Relaxed point defects in InSiS3 (P-31m)

Each is one defect in a periodic cell, named by the atoms that it adds and removes. Nearby atoms may have rearranged, and its site needn't be the most stable one. Unless it was free, the lattice is the bulk crystal's, which may come from another functional.

One In vacancy (In11S36Si12, charge +1), relaxed in r2SCAN+rVV10:
59
Lattice="9.3133 5.377 0 0 10.7541 0 0 0 13.0911" pbc="T T T"
In 2.887 1.931 0.008
In 6.215 3.599 0.004
In 6.423 7.285 -0.001
Si 3.141 5.361 1.221
Si 9.282 5.363 1.209
Si 6.215 10.801 1.234
S 5.216 5.444 1.622
S 5.097 12.559 1.603
S 8.327 14.263 1.596
S 2.097 3.664 1.746
S 8.321 7.11 1.729
S 2.103 7.155 1.653
S 5.183 9.005 1.653
S 2.033 10.755 1.664
S 8.204 10.782 1.753
S 1.026 8.981 4.841
S 7.242 8.98 4.849
S 4.154 10.767 4.844
S 1.034 1.793 4.871
S 4.148 3.599 4.865
S 1.047 5.384 4.852
S 7.248 5.381 4.858
S 4.139 7.162 4.863
S 7.241 12.553 4.883
Si 3.104 5.374 5.407
Si 9.309 5.38 5.404
Si 6.209 10.757 5.408
In 0.002 7.161 6.543
In 6.209 7.158 6.542
In 3.096 8.965 6.529
In 9.305 8.964 6.544
In 3.107 12.537 6.544
In 6.202 3.589 6.558
Si 3.099 5.372 7.682
Si 6.205 10.742 7.682
Si 9.312 16.125 7.677
S 2.065 3.581 8.216
S 5.154 5.368 8.245
S 8.273 7.145 8.234
S 2.068 7.155 8.224
S 5.161 8.952 8.204
S 2.058 10.736 8.223
S 8.262 10.738 8.238
S 5.169 12.515 8.246
S 8.28 14.334 8.221
S 1.033 1.703 11.311
S 1.118 5.359 11.349
S 4.139 3.628 11.43
S 7.282 5.365 11.416
S 7.219 9.03 11.36
S 7.222 12.525 11.426
S 4.233 7.177 11.478
S 1.007 8.896 11.469
S 4.102 10.827 11.479
Si 6.181 10.736 11.849
Si 3.11 5.421 11.876
Si 0.04 10.738 11.859
In 0.013 6.917 13.071
In 3.101 8.971 13.081

One In vacancy (In11S36Si12, charge -1, atomic moments summing to 1.2 μB), relaxed in r2SCAN+rVV10:
59
Lattice="9.3133 5.377 0 0 10.7541 0 0 0 13.0911" pbc="T T T"
In 2.879 1.929 -0.001
In 6.208 3.594 0.019
In 6.442 7.3 0.002
Si 3.136 5.355 1.17
Si 9.283 5.36 1.164
Si 6.214 10.793 1.179
S 5.213 5.441 1.624
S 5.094 12.548 1.615
S 8.328 14.255 1.595
S 2.108 3.652 1.748
S 2.099 7.15 1.657
S 5.18 8.995 1.652
S 2.035 10.741 1.661
S 8.313 7.09 1.752
S 8.199 10.768 1.757
S 1.029 8.982 4.838
S 4.157 10.771 4.845
S 1.035 1.793 4.872
S 4.149 3.602 4.862
S 1.051 5.388 4.852
S 7.253 5.38 4.861
S 4.142 7.165 4.864
S 7.245 8.982 4.851
S 7.24 12.557 4.884
Si 3.108 5.376 5.415
Si 9.312 5.379 5.411
Si 6.212 10.759 5.413
In 0.007 7.164 6.54
In 6.215 7.161 6.542
In 3.096 8.962 6.527
In 9.309 8.962 6.541
In 3.109 12.542 6.544
In 6.202 3.589 6.558
Si 3.1 5.374 7.672
Si 0.001 10.749 7.669
Si 6.206 10.745 7.671
S 2.069 3.58 8.213
S 5.154 5.368 8.244
S 8.277 7.146 8.235
S 2.071 7.156 8.223
S 5.165 8.953 8.198
S 2.06 10.733 8.221
S 8.264 10.738 8.229
S 5.171 12.518 8.243
S 8.284 14.334 8.219
S 1.005 1.73 11.329
S 1.124 5.388 11.331
S 7.197 9.033 11.332
S 4.141 3.627 11.424
S 7.28 5.371 11.427
S 7.219 12.53 11.435
S 4.235 7.177 11.484
S 1.004 8.906 11.459
S 4.098 10.835 11.477
Si 3.108 5.418 11.924
Si 0.04 10.747 11.907
Si 6.179 10.737 11.911
In 0.009 6.903 13.08
In 3.1 8.965 13.069

One In vacancy (In11S36Si12, charge -3), relaxed in r2SCAN+rVV10:
59
Lattice="9.3133 5.377 0 0 10.7541 0 0 0 13.0911" pbc="T T T"
In 6.206 3.59 0.043
In 0.006 6.863 0.003
Si 3.138 5.344 1.13
Si 6.212 10.794 1.127
Si 9.281 16.104 1.122
S 5.176 8.982 1.643
S 5.082 12.544 1.641
S 8.328 14.241 1.619
S 5.211 5.433 1.652
S 2.096 7.139 1.668
S 2.038 10.727 1.672
S 2.108 3.645 1.765
S 8.3 7.057 1.802
S 8.183 10.766 1.802
S 1.028 8.985 4.84
S 4.159 10.771 4.847
S 1.034 1.795 4.876
S 4.145 3.604 4.861
S 1.051 5.392 4.857
S 7.253 5.384 4.867
S 4.142 7.166 4.866
S 7.243 8.982 4.855
S 7.239 12.557 4.883
Si 3.108 5.378 5.414
Si 9.312 5.381 5.414
Si 6.213 10.761 5.414
In 0.007 7.167 6.541
In 6.216 7.167 6.547
In 3.097 8.963 6.53
In 9.308 8.964 6.543
In 3.111 12.543 6.544
In 6.203 3.588 6.555
Si 3.101 5.376 7.673
Si 0.004 10.749 7.672
Si 6.207 10.747 7.673
S 2.072 3.582 8.211
S 5.155 5.368 8.241
S 8.279 7.145 8.234
S 2.073 7.156 8.223
S 5.164 8.959 8.202
S 2.061 10.734 8.222
S 8.265 10.741 8.229
S 5.174 12.519 8.244
S 8.287 14.336 8.221
S 0.998 1.734 11.312
S 1.138 5.413 11.288
S 7.18 9.044 11.279
S 4.149 3.634 11.41
S 7.281 5.373 11.415
S 1.005 8.908 11.427
S 4.095 10.845 11.444
S 7.226 12.541 11.435
S 4.243 7.182 11.465
Si 3.11 5.424 11.96
Si 0.044 10.747 11.952
Si 6.177 10.74 11.957
In 3.096 8.968 13.041
In 2.861 1.936 13.084
In 6.483 7.32 13.079

One In vacancy (In11S36Si12, charge -2, atomic moments summing to 0.6 μB), loosely relaxed in r2SCAN+rVV10:
59
Lattice="9.3133 5.377 0 0 10.7541 0 0 0 13.0911" pbc="T T T"
In 6.205 3.63 0.031
In 6.457 7.272 0.006
Si 3.144 5.352 1.14
Si 9.281 16.103 1.126
Si 6.217 10.788 1.177
S 5.181 8.988 1.628
S 5.09 12.535 1.6
S 8.326 14.238 1.61
S 5.22 5.444 1.657
S 2.104 7.143 1.683
S 2.041 10.726 1.659
S 8.203 10.737 1.736
S 2.156 3.638 1.798
S 8.319 7.078 1.777
S 1.028 8.984 4.837
S 4.158 10.771 4.845
S 1.037 1.793 4.872
S 4.152 3.602 4.865
S 1.052 5.39 4.853
S 7.255 5.382 4.86
S 4.143 7.167 4.864
S 7.244 8.981 4.852
S 7.239 12.556 4.882
Si -0.001 0.004 5.413
Si 3.109 5.377 5.413
Si 6.212 10.759 5.414
In 0.007 7.165 6.54
In 6.216 7.161 6.542
In 3.096 8.962 6.529
In 9.309 8.962 6.541
In 3.109 12.543 6.546
In 6.203 3.592 6.557
Si 3.099 5.376 7.672
Si 0.002 10.749 7.672
Si 6.207 10.746 7.67
S 2.069 3.582 8.214
S 5.152 5.37 8.245
S 8.277 7.146 8.233
S 2.07 7.156 8.224
S 5.167 8.955 8.2
S 2.061 10.733 8.222
S 8.264 10.739 8.229
S 5.174 12.519 8.243
S 8.284 14.334 8.22
S 0.988 1.732 11.304
S 1.127 5.397 11.314
S 7.193 9.045 11.331
S 4.139 3.629 11.423
S 7.279 5.377 11.406
S 0.997 8.909 11.42
S 4.236 7.188 11.476
S 4.093 10.852 11.482
S 7.216 12.541 11.452
Si 0.04 10.745 11.944
Si 6.173 10.746 11.904
Si 3.106 5.422 11.965
In 2.818 1.952 13.079
In 0.039 6.903 13.082
In 3.068 8.952 13.051

One Si vacancy (In12S36Si11, charge +2), loosely relaxed in r2SCAN+rVV10:
59
Lattice="9.3133 5.377 0 0 10.7541 0 0 0 13.0911" pbc="T T T"
In 3.213 9.047 0.195
In 9.214 12.644 0.283
Si 3.069 5.484 1.106
S 8.583 6.715 1.089
Si 6.27 10.596 1.234
S 2.066 3.663 1.559
S 5.13 5.389 1.582
S 7.489 13.799 1.629
S 5.35 8.759 1.707
S 3.048 11.238 1.712
S 2.062 7.253 1.79
S 8.302 10.515 1.763
S 4.96 12.2 1.927
S 4.146 3.553 4.847
S 1.056 1.736 4.865
S 1.059 5.344 4.853
S 7.268 5.33 4.851
S 4.148 7.125 4.878
S 1.049 8.934 4.861
S 7.261 8.917 4.862
S 4.171 10.69 4.904
S 7.26 12.49 4.894
Si 3.115 5.333 5.392
Si 0.013 10.708 5.373
Si 6.236 10.694 5.451
In 0.004 3.55 6.536
In 6.222 7.123 6.54
In 6.218 14.281 6.543
In 0.01 7.101 6.56
In 3.127 8.907 6.575
In 3.134 12.487 6.554
Si 3.118 5.325 7.685
Si 0.019 10.701 7.697
Si 6.229 10.697 7.707
S 2.081 3.537 8.208
S 5.179 5.318 8.222
S 8.298 7.101 8.216
S 5.199 8.899 8.243
S 2.07 10.687 8.243
S 5.19 12.483 8.248
S 8.304 14.29 8.222
S 2.086 7.094 8.252
S 8.294 10.689 8.255
S 0.929 1.883 11.255
S 4.059 3.802 11.263
S 7.295 5.464 11.269
S 0.931 5.645 11.439
S 4.047 7.355 11.402
S 7.182 9.052 11.373
S 4.148 10.811 11.405
S 7.242 12.547 11.357
Si 3.002 5.58 11.932
Si 6.186 10.837 11.942
S 0.912 9.352 12.132
Si 9.119 5.782 12.345
In 2.954 2 12.729
In 6.186 3.761 12.794
In 6.197 7.142 12.964
In 9.293 9.042 12.969

One Si vacancy (In12S36Si11, charge -2), relaxed in r2SCAN+rVV10:
59
Lattice="9.3133 5.377 0 0 10.7541 0 0 0 13.0911" pbc="T T T"
In 9.309 8.914 0
Si 6.207 10.746 1.069
Si 3.102 5.374 1.185
S 8.378 6.99 1.404
S 1.873 10.76 1.403
S 8.353 14.472 1.408
S 5.176 8.961 1.628
S 2.076 3.598 1.738
S 5.149 5.369 1.742
S 8.254 10.738 1.66
S 5.177 12.512 1.666
S 2.072 7.139 1.752
S 1.034 8.984 4.847
S 7.244 8.981 4.843
S 4.15 10.767 4.845
S 1.033 1.796 4.872
S 4.138 3.607 4.866
S 1.049 5.39 4.871
S 7.258 5.393 4.851
S 4.138 7.171 4.89
S 7.244 12.552 4.862
Si 0.001 0.005 5.413
Si 3.105 5.38 5.433
Si 6.209 10.759 5.399
In 6.21 3.593 6.542
In 0.006 7.176 6.543
In 6.222 7.162 6.546
In 3.089 8.968 6.543
In 9.306 8.955 6.547
In 3.102 12.538 6.547
Si 3.103 5.372 7.69
Si 6.206 10.75 7.657
Si 9.311 16.126 7.676
S 2.068 3.579 8.227
S 5.162 5.363 8.245
S 2.069 7.15 8.248
S 8.278 7.147 8.242
S 5.174 8.959 8.199
S 2.053 10.738 8.238
S 8.262 10.741 8.218
S 5.174 12.524 8.222
S 8.279 14.334 8.217
S 7.235 8.985 11.341
S 4.161 10.759 11.349
S 4.138 3.62 11.416
S 1.059 5.392 11.427
S 7.233 12.533 11.355
S 4.135 7.167 11.454
S 0.956 1.653 11.68
S 7.434 5.373 11.686
S 0.927 9.136 11.677
Si 6.209 10.753 11.903
Si 3.105 5.382 12.019
In 3.068 1.775 13.089
In 6.242 3.607 13.088
In 6.256 7.14 13.088
In 0.004 7.214 13.088
In 3.049 8.983 13.089
Si 9.311 16.127 13.089

One Si vacancy (In12S36Si11, charge +1, atomic moments summing to 0.6 μB), loosely relaxed in r2SCAN+rVV10:
59
Lattice="9.3133 5.377 0 0 10.7541 0 0 0 13.0911" pbc="T T T"
In 3.211 9.058 0.197
In 9.2 12.634 0.285
Si 3.069 5.487 1.105
S 8.583 6.718 1.095
Si 6.27 10.616 1.2
S 2.068 3.663 1.558
S 5.13 5.393 1.579
S 7.494 13.818 1.628
S 5.354 8.773 1.694
S 3.02 11.221 1.721
S 2.058 7.251 1.791
S 8.301 10.515 1.762
S 4.946 12.212 1.9
S 7.271 5.333 4.847
S 1.056 1.74 4.867
S 4.151 3.551 4.851
S 1.065 5.342 4.856
S 4.151 7.124 4.881
S 1.05 8.933 4.855
S 7.263 8.918 4.864
S 4.176 10.691 4.9
S 7.264 12.486 4.894
Si 3.121 5.33 5.409
Si 0.014 10.708 5.397
Si 6.237 10.695 5.448
In 0.01 3.54 6.538
In 6.228 7.114 6.541
In 6.224 14.287 6.541
In 0.018 7.109 6.556
In 3.115 8.906 6.569
In 3.127 12.487 6.553
Si 3.12 5.324 7.676
Si 0.016 10.701 7.678
Si 6.229 10.696 7.699
S 2.082 3.536 8.212
S 5.179 5.315 8.228
S 2.085 7.094 8.25
S 8.295 7.103 8.22
S 5.197 8.9 8.231
S 2.069 10.687 8.245
S 8.292 10.687 8.246
S 5.19 12.481 8.242
S 8.301 14.287 8.22
S 0.942 1.881 11.272
S 4.056 3.799 11.266
S 7.29 5.467 11.284
S 7.241 12.548 11.349
S 0.934 5.638 11.444
S 4.042 7.355 11.405
S 7.188 9.047 11.369
S 4.152 10.811 11.404
Si 3.004 5.579 11.94
Si 6.193 10.833 11.96
S 0.905 9.355 12.137
Si 9.117 5.786 12.352
In 2.976 1.984 12.747
In 6.182 3.74 12.789
In 6.192 7.154 12.965
In 9.29 9.045 12.97

One Si vacancy (In12S36Si11, charge -1, atomic moments summing to 0.6 μB), relaxed in r2SCAN+rVV10:
59
Lattice="9.3133 5.377 0 0 10.7541 0 0 0 13.0911" pbc="T T T"
Si 9.312 5.376 -0.001
In 3.06 8.988 0
In 9.302 12.586 0.008
In 6.247 14.348 0.011
Si 6.201 10.74 1.099
Si 3.109 5.383 1.191
S 8.387 7 1.391
S 1.87 10.77 1.393
S 8.37 14.496 1.42
S 5.174 8.958 1.64
S 2.084 3.606 1.709
S 5.155 5.37 1.72
S 2.075 7.149 1.719
S 8.252 10.737 1.655
S 5.178 12.515 1.66
S 7.258 5.39 4.843
S 1.035 8.985 4.839
S 7.245 8.98 4.839
S 4.152 10.766 4.842
S 1.035 1.795 4.869
S 4.138 3.605 4.867
S 1.048 5.39 4.87
S 4.138 7.173 4.893
S 7.246 12.553 4.86
Si 0 0.003 5.411
Si 3.104 5.38 5.433
Si 6.211 10.759 5.397
In 6.211 3.594 6.541
In 0.006 7.178 6.542
In 6.226 7.158 6.545
In 3.085 8.973 6.544
In 9.305 8.953 6.547
In 3.101 12.535 6.548
Si 3.1 5.372 7.691
Si 6.207 10.751 7.655
Si 9.311 16.126 7.677
S 2.066 3.577 8.227
S 5.16 5.364 8.246
S 8.276 7.145 8.249
S 2.066 7.15 8.249
S 5.174 8.958 8.195
S 2.053 10.74 8.246
S 8.264 10.741 8.219
S 5.174 12.525 8.223
S 8.277 14.335 8.22
S 4.132 3.613 11.428
S 1.058 5.391 11.432
S 4.136 7.17 11.449
S 7.236 8.98 11.37
S 4.156 10.759 11.368
S 7.227 12.524 11.379
S 0.941 1.634 11.667
S 7.44 5.359 11.696
S 0.923 9.129 11.697
Si 6.202 10.746 11.898
Si 3.109 5.388 11.989
In 3.063 1.781 13.077
In 0.009 3.543 13.08
In 6.25 7.141 13.088

One S vacancy (In12S35Si12, charge +2), relaxed in r2SCAN+rVV10:
59
Lattice="9.3133 5.377 0 0 10.7541 0 0 0 13.0911" pbc="T T T"
In 0.002 7.117 0.034
In 6.175 7.2 0.023
In 9.301 9.021 0.043
In 6.162 14.296 0.016
Si 3.098 5.369 1.051
Si 6.144 10.75 1.129
Si 8.825 5.366 1.199
S 2.083 3.546 1.597
S 5.151 5.368 1.644
S 2.098 7.188 1.607
S 5.037 8.996 1.656
S 8.198 10.745 1.735
S 5.022 12.499 1.657
S 8.199 14.265 1.837
S 8.211 7.193 1.885
S 1.043 8.993 4.844
S 4.155 10.769 4.849
S 1.039 1.798 4.88
S 4.149 3.606 4.853
S 1.056 5.393 4.853
S 7.26 5.391 4.875
S 4.149 7.174 4.875
S 7.248 8.984 4.859
S 7.246 12.551 4.884
Si 0.006 0.006 5.436
Si 3.114 5.383 5.418
Si 6.211 10.758 5.424
In 3.104 8.964 6.542
In 3.117 12.545 6.546
In 6.21 3.585 6.557
In 0.015 7.164 6.55
In 6.223 7.172 6.556
In 9.312 8.967 6.556
Si 3.109 5.373 7.673
Si 0.005 10.749 7.689
Si 6.211 10.748 7.677
S 2.076 3.58 8.222
S 5.169 5.363 8.241
S 2.076 7.149 8.245
S 5.177 8.957 8.224
S 2.066 10.738 8.243
S 8.266 10.74 8.249
S 5.177 12.523 8.246
S 8.29 14.329 8.231
S 8.285 7.148 8.259
S 4.222 3.657 11.251
S 4.239 7.089 11.267
S 4.183 10.75 11.337
S 1.036 5.393 11.365
S 7.265 8.95 11.444
S 7.263 12.563 11.446
S 1.06 1.807 11.511
S 1.077 8.973 11.493
S 7.401 5.379 11.594
Si 3.105 5.372 11.876
Si 6.236 10.753 11.956
Si 0.165 10.755 12.121
In 3.249 1.949 12.832
In 3.253 8.794 12.836

One S vacancy (In12S35Si12, charge -2), relaxed in r2SCAN+rVV10:
59
Lattice="9.3133 5.377 0 0 10.7541 0 0 0 13.0911" pbc="T T T"
In 6.176 3.573 0.009
In 0.03 7.217 0.024
In 6.155 7.176 0.011
In 9.305 8.906 0.035
In 3.022 9.289 0.093
Si 6.218 10.728 1.042
Si 3.059 5.337 1.177
Si 0.119 10.761 1.494
S 8.266 10.754 1.642
S 2.073 3.478 1.652
S 5.102 5.342 1.745
S 2.035 7.129 1.743
S 8.141 7.176 1.653
S 5.212 8.987 1.7
S 5.147 12.459 1.663
S 8.167 14.309 1.651
S 4.133 3.609 4.842
S 7.264 5.393 4.825
S 1.046 8.974 4.832
S 7.248 8.99 4.835
S 4.151 10.768 4.848
S 1.045 1.803 4.851
S 1.048 5.387 4.858
S 4.137 7.17 4.864
S 7.246 12.545 4.851
Si 3.106 5.383 5.415
Si 0.014 10.759 5.364
Si 6.212 10.76 5.403
In 3.11 1.796 6.538
In 6.213 3.593 6.52
In 0.005 7.176 6.533
In 6.228 7.169 6.522
In 3.102 8.962 6.538
In 9.309 8.958 6.533
Si 0.007 10.751 7.627
Si 3.108 5.378 7.673
Si 6.207 10.753 7.661
S 2.074 3.587 8.217
S 5.165 5.373 8.225
S 8.291 7.143 8.217
S 2.074 7.152 8.24
S 5.19 8.947 8.186
S 2.057 10.743 8.212
S 8.266 10.749 8.215
S 5.192 12.547 8.202
S 8.285 14.347 8.195
S 4.363 10.779 11.011
S 4.123 3.601 11.436
S 1.061 5.377 11.43
S 0.952 9.026 11.435
S 7.313 8.962 11.371
S 7.324 12.552 11.407
S 0.986 1.732 11.462
S 7.278 5.391 11.523
S 4.071 7.234 11.52
Si 6.266 10.751 11.854
Si 3.1 5.389 12.022
Si 9.302 5.371 12.256
In 3.119 12.248 13.005

One S vacancy (In12S35Si12, charge +1, atomic moments summing to 0.5 μB), relaxed in r2SCAN+rVV10:
59
Lattice="9.3133 5.377 0 0 10.7541 0 0 0 13.0911" pbc="T T T"
In 6.217 3.597 0.023
In 6.23 7.138 0.023
In 9.282 12.523 0.044
In 9.269 8.989 0.058
Si 3.093 5.371 1.08
Si 6.122 10.75 1.108
Si 9.22 5.375 1.389
S 2.072 3.549 1.613
S 2.08 7.185 1.626
S 5.036 8.989 1.637
S 5.02 12.505 1.646
S 5.135 5.363 1.681
S 8.169 10.747 1.724
S 8.187 7.194 1.778
S 8.191 14.285 1.751
S 1.045 8.991 4.841
S 1.04 1.797 4.873
S 4.147 3.606 4.854
S 1.055 5.392 4.851
S 7.263 5.391 4.863
S 4.146 7.174 4.875
S 7.247 8.984 4.854
S 4.155 10.768 4.852
S 7.245 12.551 4.877
Si 0.008 0.006 5.424
Si 3.112 5.382 5.416
Si 6.212 10.759 5.418
In 0.014 7.167 6.542
In 6.225 7.171 6.545
In 3.104 8.965 6.541
In 9.311 8.965 6.548
In 3.116 12.545 6.544
In 6.214 14.339 6.548
Si 3.111 5.374 7.67
Si 0.005 10.748 7.678
Si 6.212 10.75 7.671
S 2.077 3.581 8.217
S 5.172 5.363 8.227
S 2.076 7.15 8.238
S 8.286 7.149 8.244
S 5.181 8.957 8.214
S 2.064 10.739 8.234
S 8.269 10.741 8.233
S 5.179 12.526 8.238
S 8.29 14.329 8.22
S 4.209 3.657 11.29
S 4.227 7.085 11.302
S 4.151 10.749 11.33
S 1.026 5.393 11.391
S 7.24 8.963 11.422
S 7.236 12.554 11.426
S 1.039 1.792 11.524
S 7.39 5.372 11.515
S 1.06 8.988 11.508
Si 3.092 5.371 11.909
Si 6.208 10.754 11.939
Si 0.1 10.754 12.198
In 3.224 1.936 12.859
In 3.23 8.797 12.857

One S vacancy (In12S35Si12, charge -1, atomic moments summing to 0.6 μB), relaxed in r2SCAN+rVV10:
59
Lattice="9.3133 5.377 0 0 10.7541 0 0 0 13.0911" pbc="T T T"
In 6.201 3.588 0.025
In 0.024 7.189 0.018
In 6.172 7.17 0.025
In 9.297 8.926 0.042
In 3 9.2 0.111
Si 6.209 10.726 1.081
Si 3.074 5.339 1.176
Si 0.144 10.744 1.309
S 2.079 3.483 1.645
S 5.113 12.472 1.649
S 5.124 5.341 1.74
S 2.032 7.115 1.748
S 8.223 7.14 1.659
S 5.188 8.98 1.709
S 8.253 10.748 1.682
S 8.245 14.319 1.658
S 4.136 3.605 4.844
S 7.26 5.392 4.838
S 1.04 8.983 4.834
S 7.246 8.984 4.837
S 4.151 10.768 4.84
S 1.04 1.797 4.859
S 1.048 5.387 4.853
S 4.138 7.174 4.867
S 7.243 12.55 4.851
Si 0.005 0.005 5.396
Si 3.106 5.382 5.41
Si 6.211 10.759 5.399
In 6.209 3.591 6.526
In 0.004 7.17 6.532
In 6.223 7.17 6.529
In 3.101 8.966 6.535
In 9.308 8.963 6.535
In 3.112 12.544 6.535
Si 3.107 5.375 7.666
Si 0.002 10.751 7.653
Si 6.207 10.753 7.655
S 2.073 3.582 8.209
S 5.165 5.37 8.222
S 8.286 7.148 8.226
S 2.073 7.151 8.229
S 5.183 8.955 8.197
S 2.058 10.742 8.219
S 8.264 10.746 8.22
S 5.184 12.538 8.212
S 8.281 14.339 8.2
S 4.279 10.772 11.177
S 1.008 1.759 11.432
S 4.14 3.621 11.425
S 1.055 5.375 11.436
S 0.978 8.998 11.39
S 7.287 8.966 11.395
S 7.288 12.558 11.426
S 7.271 5.393 11.479
S 4.079 7.235 11.526
Si 6.249 10.753 11.906
Si 3.101 5.398 12.019
Si 0.001 10.742 12.114
In 3.126 12.392 12.978

One interstitial In atom (In13S36Si12, charge +1), relaxed in r2SCAN+rVV10:
61
Lattice="9.3133 5.377 0 0 10.7541 0 0 0 13.0911" pbc="T T T"
Si 3.121 5.41 1.001
Si 9.279 5.373 1.009
Si 6.23 10.719 0.998
S 2.017 3.616 1.437
S 5.226 12.557 1.449
S 2.057 10.69 1.481
S 5.159 5.332 1.597
S 2.088 7.167 1.593
S 8.307 7.161 1.609
S 5.152 8.976 1.577
S 8.268 10.727 1.592
S 8.254 14.342 1.563
In 3.104 1.803 3.27
S 1.053 5.355 4.933
S 1.056 8.992 4.939
S 7.263 8.983 4.948
S 7.251 5.364 4.959
S 4.123 7.182 4.967
S 7.213 12.56 4.968
S 0.987 1.813 5.101
S 4.186 3.626 5.072
S 4.153 10.698 5.081
Si 3.089 5.409 5.535
Si 6.247 10.751 5.539
Si 9.292 16.097 5.539
In 0.006 7.165 6.583
In 6.209 7.161 6.618
In 6.241 3.603 6.748
In 3.09 8.904 6.739
In 9.274 8.995 6.73
In 3.109 12.529 6.832
Si 3.107 5.381 7.785
Si 9.3 5.369 7.789
Si 6.216 10.736 7.791
S 2.033 7.138 8.343
S 8.245 7.132 8.349
S 5.215 8.936 8.342
S 8.275 10.775 8.339
S 8.306 14.31 8.331
S 2.059 3.604 8.358
S 5.151 5.41 8.366
S 2.038 10.716 8.377
S 5.202 12.517 8.385
S 1.011 1.793 11.271
S 4.151 3.633 11.251
S 1.054 5.436 11.274
S 7.257 5.426 11.29
S 4.18 7.165 11.311
S 1.008 8.967 11.277
S 7.221 8.955 11.279
S 4.175 10.742 11.258
S 7.282 12.528 11.292
Si 3.104 5.398 11.842
Si 0.002 10.752 11.85
Si 6.228 10.754 11.839
In 3.115 1.798 12.801
In 6.249 3.623 12.885
In 3.108 8.923 12.902
In 9.261 8.985 12.89
In 0.011 7.17 13.016
In 6.219 7.163 13.049

One interstitial In atom (In13S36Si12, charge +3), loosely relaxed in r2SCAN+rVV10:
61
Lattice="9.3133 5.377 0 0 10.7541 0 0 0 13.0911" pbc="T T T"
In 0.012 7.171 0.046
Si 3.167 5.4 1.133
Si 9.252 5.412 1.135
Si 6.213 10.676 1.132
S 2.123 3.551 1.601
S 2.047 10.803 1.629
S 5.129 12.486 1.62
S 5.211 5.337 1.688
S 2.102 7.154 1.702
S 8.267 7.2 1.695
S 5.139 8.926 1.672
S 8.264 10.713 1.7
S 8.258 14.354 1.68
In 3.109 12.547 3.271
S 7.265 5.357 4.84
S 7.263 9 4.836
S 1.081 1.764 4.938
S 4.084 3.584 4.911
S 0.997 5.378 4.851
S 4.109 7.182 4.866
S 1.078 8.951 4.851
S 4.161 10.826 4.924
S 7.246 12.603 4.866
Si 3.039 5.413 5.406
Si 0.004 10.689 5.41
Si 6.273 10.795 5.407
In 6.217 7.159 6.494
In 0.003 7.169 6.567
In 3.04 8.881 6.638
In 9.266 9.046 6.623
In 6.295 14.332 6.627
In 3.108 12.539 6.853
Si 0.004 0.007 7.672
Si 3.105 5.36 7.668
Si 6.196 10.746 7.669
S 5.172 5.35 8.194
S 8.275 7.167 8.199
S 5.165 8.942 8.176
S 2.025 3.616 8.283
S 2.053 7.109 8.282
S 2.046 10.698 8.303
S 8.238 10.777 8.275
S 5.225 12.535 8.304
S 8.325 14.338 8.26
S 0.987 1.815 11.347
S 4.177 3.636 11.327
S 4.173 10.713 11.329
S 1.034 5.386 11.439
S 7.287 5.421 11.355
S 4.161 7.131 11.377
S 1.056 8.978 11.434
S 7.204 8.986 11.352
S 7.252 12.564 11.452
Si 3.102 5.369 11.962
Si 0.017 10.762 11.964
Si 6.21 10.768 11.961
In 3.116 12.546 12.776
In 6.251 3.674 12.997
In 3.153 8.892 13.01
In 9.216 8.955 13.005
In 6.217 7.164 13.065

One interstitial In atom (In13S36Si12, charge -1), loosely relaxed in r2SCAN+rVV10:
61
Lattice="9.3133 5.377 0 0 10.7541 0 0 0 13.0911" pbc="T T T"
In 6.142 3.576 0.003
In 6.06 7.212 -0.001
Si 3.015 5.367 1.134
Si 6.148 10.677 1.106
Si 9.284 5.382 1.189
In 3.028 12.384 1.368
S 8.193 7.166 1.621
S 8.24 10.761 1.55
S 8.215 14.332 1.615
S 5.071 5.286 1.692
S 2.02 7.145 1.668
S 5.281 8.908 1.829
S 1.832 3.764 1.939
S 5.428 12.483 2.008
S 1.659 10.669 2.449
S 4.118 3.594 4.846
S 7.297 5.364 4.782
S 4.115 7.151 4.835
S 7.286 8.981 4.832
S 1.024 5.391 4.929
S 4.169 10.753 4.881
S 7.307 12.513 4.893
S 1.019 1.823 4.971
S 1.02 8.911 4.957
Si 3.091 5.37 5.426
Si 0.015 10.736 5.423
Si 6.244 10.741 5.411
In 6.233 7.137 6.436
In 6.229 14.325 6.485
In 3.112 8.925 6.557
In 9.297 8.959 6.613
In 3.121 12.533 6.561
In 0.008 7.146 6.654
Si 3.136 5.362 7.681
Si 6.214 10.725 7.664
Si 9.288 16.111 7.677
S 5.216 8.888 8.124
S 2.102 3.573 8.243
S 5.204 5.364 8.172
S 8.229 7.123 8.214
S 2.043 10.725 8.225
S 5.209 12.54 8.171
S 8.235 14.342 8.233
S 2.11 7.127 8.285
S 8.248 10.722 8.303
S 4.438 10.605 10.672
S 0.712 1.78 11.125
S 4.237 3.761 11.139
S 0.762 8.93 11.16
S 1.011 5.317 11.384
S 4.042 7.166 11.42
S 7.225 8.974 11.414
S 7.175 5.406 11.53
S 7.191 12.568 11.454
In 3.105 12.34 11.765
Si 3.066 5.372 11.946
Si 6.148 10.755 11.884
Si 9.277 16.065 11.966
In 0.036 7.212 13.033
In 9.256 8.932 13.075
In 2.994 9.22 13.08
